Relaxed crystal structures

Ti6Pt7Al16 (Fm-3m), relaxed in r2SCAN:
{"group": "Fm-3m", "cell": {"a": 12.159}, "sites": [["Ti", "24e", 0.3269, 0, 0], ["Pt", "4a", 0, 0, 0], ["Pt", "24d", 0, 0.25, 0.25], ["Al", "32f", 0.1201, 0.1201, 0.1201], ["Al", "32f", 0.3389, 0.3389, 0.3389]]}

Ti6Ni7Al16 (Fm-3m), relaxed in r2SCAN:
{"group": "Fm-3m", "cell": {"a": 11.734}, "sites": [["Ti", "24e", 0.3173, 0, 0], ["Ni", "4a", 0, 0, 0], ["Ni", "24d", 0, 0.25, 0.25], ["Al", "32f", 0.119, 0.119, 0.119], ["Al", "32f", 0.3372, 0.3372, 0.3372]]}

Ti6Rh7Al16 (Fm-3m), relaxed in r2SCAN:
{"group": "Fm-3m", "cell": {"a": 12.044}, "sites": [["Ti", "24e", 0.321, 0, 0], ["Rh", "4a", 0, 0, 0], ["Rh", "24d", 0, 0.25, 0.25], ["Al", "32f", 0.1199, 0.1199, 0.1199], ["Al", "32f", 0.341, 0.341, 0.341]]}
